Relaxed structures: Pm-3m BaZrO3(110) on I-42m Cu2CdSiTe4(001)

3 cells of BaZrO3(110) on 2 of Cu2CdSiTe4(001), with [1-10] along [100]; the film is strained by +3.1% and −2.8% in the plane and −0.2% along its normal. The learned potential PET-MAD placed the film on the substrate, for up to three pairs of terminations. DFT then relaxed up to 6 Å on each side of the interface, with the rest of the substrate held and the rest of the film rigid, and the same atoms of each slab alone.

The interface (21 Ba, 8 Cd, 16 Cu, 63 O, 8 Si, 32 Te and 21 Zr atoms), relaxed in r2SCAN+rVV10:
169
Lattice="6.1193 0 0 0 12.2386 0 0 0 57.6" pbc="T T F"
Cu 3.054 0.032 7.225
Te 4.938 1.543 7.232
Te 1.202 4.6 7.229
Cu 3.054 6.151 7.225
Te 4.938 7.663 7.232
Te 1.202 10.719 7.229
Cd 3.054 3.055 8.769
Cd 3.054 9.174 8.769
Si 6.117 0.001 8.864
Si 6.117 6.121 8.864
Te 1.423 1.406 10.438
Te 4.691 4.713 10.433
Te 1.423 7.525 10.438
Te 4.691 10.832 10.433
Cu 3.06 0 11.786
Cu 0 3.06 11.786
Cu 3.06 6.119 11.786
Cu 0 9.179 11.786
Te 4.465 1.655 13.142
Te 1.655 4.465 13.142
Te 4.465 7.774 13.142
Te 1.655 10.584 13.142
Cd 0 0 14.733
Si 3.06 3.06 14.733
Cd 0 6.119 14.733
Si 3.06 9.179 14.733
Te 1.655 1.655 16.324
Te 4.465 4.465 16.324
Te 1.655 7.774 16.324
Te 4.465 10.584 16.324
Cu 3.06 0 17.68
Cu 0 3.06 17.68
Cu 3.06 6.119 17.68
Cu 0 9.179 17.68
Te 4.714 1.405 19.036
Te 1.405 4.714 19.036
Te 4.714 7.524 19.036
Te 1.405 10.834 19.036
Si 0 0 20.627
Cd 3.06 3.06 20.627
Si 0 6.119 20.627
Cd 3.06 9.179 20.627
Te 1.405 1.405 22.218
Te 4.714 4.714 22.218
Te 1.405 7.524 22.218
Te 4.714 10.834 22.218
Cu 3.06 0 23.574
Cu 0 3.06 23.574
Cu 3.06 6.119 23.574
Cu 0 9.179 23.574
Te 4.527 1.621 24.94
Te 1.65 4.449 24.912
Te 4.459 7.786 24.906
Te 1.579 10.633 24.94
Si 3.112 3.075 26.47
Cd 6.051 6.063 26.505
Si 2.993 9.168 26.452
Cd 6.105 0.003 26.705
Te 1.714 7.642 28.005
Te 1.908 1.624 28.136
Te 4.394 4.481 28.141
Te 4.163 10.639 28.14
Cu 5.775 2.56 28.811
Cu 0.042 9.306 28.776
O 6.053 1.624 30.489
O 0.09 5.709 30.531
O 0.173 9.818 30.653
Ba 1.422 3.703 31.46
O 4.164 7.776 31.492
Ba 1.415 11.876 31.494
O 4.165 3.695 31.623
Zr 4.617 5.735 31.595
Ba 1.438 7.735 31.557
Zr 4.573 9.804 31.64
O 4.142 11.834 31.561
Zr 4.51 1.648 31.691
O 2.657 1.647 32.953
O 2.682 5.729 32.979
O 2.699 9.803 32.973
O 5.713 1.624 33.24
O 5.716 5.763 33.242
O 5.681 9.796 33.274
O 1.217 3.685 34.547
Zr 1.324 5.727 34.544
Zr 1.319 9.805 34.547
Zr 1.313 1.649 34.562
Ba 4.368 3.719 34.582
O 1.248 7.769 34.574
Ba 4.358 7.759 34.595
O 1.241 11.847 34.551
Ba 4.36 11.826 34.605
O 2.804 1.648 36.045
O 5.863 1.648 36.045
O 2.804 5.727 36.045
O 5.863 5.727 36.045
O 2.804 9.807 36.045
O 5.863 9.807 36.045
Zr 4.334 1.648 37.525
Ba 1.274 3.688 37.525
O 4.334 3.688 37.525
Zr 4.334 5.727 37.525
Ba 1.274 7.767 37.525
O 4.334 7.767 37.525
Zr 4.334 9.807 37.525
Ba 1.274 11.847 37.525
O 4.334 11.847 37.525
O 2.804 1.648 39.005
O 5.863 1.648 39.005
O 2.804 5.727 39.005
O 5.863 5.727 39.005
O 2.804 9.807 39.005
O 5.863 9.807 39.005
Zr 1.274 1.648 40.484
O 1.274 3.688 40.484
Ba 4.334 3.688 40.484
Zr 1.274 5.727 40.484
O 1.274 7.767 40.484
Ba 4.334 7.767 40.484
Zr 1.274 9.807 40.484
O 1.274 11.847 40.484
Ba 4.334 11.847 40.484
O 2.804 1.648 41.964
O 5.863 1.648 41.964
O 2.804 5.727 41.964
O 5.863 5.727 41.964
O 2.804 9.807 41.964
O 5.863 9.807 41.964
Zr 4.334 1.648 43.444
Ba 1.274 3.688 43.444
O 4.334 3.688 43.444
Zr 4.334 5.727 43.444
Ba 1.274 7.767 43.444
O 4.334 7.767 43.444
Zr 4.334 9.807 43.444
Ba 1.274 11.847 43.444
O 4.334 11.847 43.444
O 2.804 1.648 44.924
O 5.863 1.648 44.924
O 2.804 5.727 44.924
O 5.863 5.727 44.924
O 2.804 9.807 44.924
O 5.863 9.807 44.924
Zr 1.329 1.649 46.42
O 1.221 3.689 46.427
Ba 4.361 3.688 46.373
Zr 1.329 5.728 46.42
O 1.221 7.768 46.427
Ba 4.361 7.767 46.373
Zr 1.329 9.808 46.42
O 1.221 11.848 46.427
Ba 4.361 11.847 46.373
O 5.706 1.647 47.728
O 5.706 5.726 47.728
O 5.706 9.806 47.728
O 2.696 1.649 47.985
O 2.696 5.729 47.985
O 2.696 9.808 47.985
Zr 4.628 1.649 49.378
Ba 1.406 3.691 49.429
Zr 4.628 5.729 49.378
Ba 1.406 7.77 49.429
Zr 4.628 9.808 49.378
Ba 1.406 11.85 49.429
O 4.128 3.69 49.563
O 4.128 7.769 49.563
O 4.128 11.849 49.563
O 0.108 1.649 50.429
O 0.108 5.729 50.429
O 0.108 9.808 50.429

The strained slab of Pm-3m BaZrO3(110) alone (21 Ba, 63 O and 21 Zr atoms), relaxed in r2SCAN+rVV10:
105
Lattice="6.1193 0 0 0 12.2386 0 0 0 33.6" pbc="T T F"
O 0.069 1.634 6.86
O 0.069 5.713 6.86
O 0.069 9.793 6.86
O 4.101 3.674 7.734
O 4.101 7.753 7.734
O 4.101 11.833 7.734
Ba 1.378 3.674 7.85
Ba 1.377 7.753 7.85
Zr 4.594 1.634 7.915
Zr 4.594 5.713 7.916
Zr 4.594 9.793 7.916
Ba 1.377 11.833 7.85
O 2.674 1.634 9.3
O 2.674 5.713 9.3
O 2.674 9.793 9.3
O 5.686 1.633 9.56
O 5.686 5.713 9.56
O 5.686 9.793 9.56
Zr 1.309 1.633 10.866
O 1.194 3.673 10.86
Ba 4.352 3.673 10.91
Zr 1.309 5.713 10.866
O 1.194 7.753 10.86
Ba 4.351 7.753 10.91
Zr 1.309 9.793 10.866
O 1.194 11.832 10.86
Ba 4.351 11.832 10.91
O 2.781 1.633 12.363
O 5.841 1.633 12.363
O 2.781 5.713 12.363
O 5.841 5.713 12.363
O 2.781 9.792 12.363
O 5.841 9.792 12.363
Zr 4.311 1.633 13.842
Ba 1.252 3.673 13.842
O 4.311 3.673 13.842
Zr 4.311 5.713 13.842
Ba 1.252 7.752 13.842
O 4.311 7.752 13.842
Zr 4.311 9.792 13.842
Ba 1.252 11.832 13.842
O 4.311 11.832 13.842
O 2.781 1.633 15.322
O 5.841 1.633 15.322
O 2.781 5.713 15.322
O 5.841 5.713 15.322
O 2.781 9.792 15.322
O 5.841 9.792 15.322
Zr 1.252 1.633 16.802
O 1.252 3.673 16.802
Ba 4.311 3.673 16.802
Zr 1.252 5.713 16.802
O 1.252 7.752 16.802
Ba 4.311 7.752 16.802
Zr 1.252 9.792 16.802
O 1.252 11.832 16.802
Ba 4.311 11.832 16.802
O 2.781 1.633 18.282
O 5.841 1.633 18.282
O 2.781 5.713 18.282
O 5.841 5.713 18.282
O 2.781 9.792 18.282
O 5.841 9.792 18.282
Zr 4.311 1.633 19.761
Ba 1.252 3.673 19.761
O 4.311 3.673 19.761
Zr 4.311 5.713 19.761
Ba 1.252 7.752 19.761
O 4.311 7.752 19.761
Zr 4.311 9.792 19.761
Ba 1.252 11.832 19.761
O 4.311 11.832 19.761
O 2.781 1.633 21.241
O 5.841 1.633 21.241
O 2.781 5.713 21.241
O 5.841 5.713 21.241
O 2.781 9.792 21.241
O 5.841 9.792 21.241
Zr 1.307 1.634 22.738
O 1.199 3.674 22.745
Ba 4.338 3.673 22.691
Zr 1.307 5.714 22.738
O 1.199 7.754 22.745
Ba 4.338 7.753 22.691
Zr 1.307 9.793 22.738
O 1.199 11.833 22.745
Ba 4.338 11.832 22.691
O 5.684 1.632 24.046
O 5.684 5.712 24.046
O 5.684 9.791 24.046
O 2.673 1.635 24.302
O 2.673 5.714 24.302
O 2.673 9.794 24.302
Zr 4.606 1.635 25.696
Ba 1.384 3.676 25.746
Zr 4.606 5.714 25.696
Ba 1.384 7.756 25.746
Zr 4.606 9.794 25.696
Ba 1.384 11.835 25.746
O 4.105 3.675 25.88
O 4.105 7.754 25.88
O 4.105 11.834 25.88
O 0.086 1.635 26.746
O 0.086 5.714 26.746
O 0.086 9.794 26.746
